Relaxed structures: Ca3Mn2O5

In Ca3Mn2O5, every Mn atom was replaced by Fe or Ni. Each began in the structure of Ca3Mn2O5, and the atoms and the lattice relaxed within its symmetry.

Ca3Fe2O5 (Immm), spin-polarized, unstable to distortion according to a learned potential, relaxed in PBEsol (doubtful):
{"group": "Immm", "cell": {"a": 3.24, "b": 3.705, "c": 19.424}, "sites": [["Ca", "2a", 0, 0, 0], ["Ca", "4i", 0, 0, 0.1871], ["Fe", "4i", 0, 0, 0.4041], ["O", "2c", 0, 0, 0.5], ["O", "4i", 0, 0, 0.306], ["O", "4j", 0, 0.5, 0.4042]]}

Ca3Fe2O5 (Immm), spin-polarized, unstable to distortion according to a learned potential, relaxed in r2SCAN+rVV10:
{"group": "Immm", "cell": {"a": 3.224, "b": 3.815, "c": 19.864}, "sites": [["Ca", "2a", 0, 0, 0], ["Ca", "4i", 0, 0, 0.1881], ["Fe", "4i", 0, 0, 0.402], ["O", "2c", 0, 0, 0.5], ["O", "4i", 0, 0, 0.3041], ["O", "4j", 0, 0.5, 0.4039]]}

Ca3Fe2O5 (Immm), spin-polarized, unstable to distortion according to a learned potential, relaxed in HSE06:
{"group": "Immm", "cell": {"a": 3.268, "b": 3.864, "c": 20.329}, "sites": [["Ca", "2a", 0, 0, 0], ["Ca", "4i", 0, 0, 0.1903], ["Fe", "4i", 0, 0, 0.4012], ["O", "2c", 0, 0, 0.5], ["O", "4i", 0, 0, 0.3029], ["O", "4j", 0, 0.5, 0.4026]]}

Ca3Ni2O5 (Immm), spin-polarized, relaxed in PBEsol (doubtful):
{"group": "Immm", "cell": {"a": 3.241, "b": 3.676, "c": 19.427}, "sites": [["Ca", "2a", 0, 0, 0], ["Ca", "4i", 0, 0, 0.1871], ["Ni", "4i", 0, 0, 0.4026], ["O", "2c", 0, 0, 0.5], ["O", "4i", 0, 0, 0.3057], ["O", "4j", 0, 0.5, 0.4038]]}

Ca3Ni2O5 (Immm), spin-polarized, relaxed in r2SCAN+rVV10:
{"group": "Immm", "cell": {"a": 3.246, "b": 3.692, "c": 19.373}, "sites": [["Ca", "2a", 0, 0, 0], ["Ca", "4i", 0, 0, 0.1865], ["Ni", "4i", 0, 0, 0.4024], ["O", "2c", 0, 0, 0.5], ["O", "4i", 0, 0, 0.306], ["O", "4j", 0, 0.5, 0.4041]]}
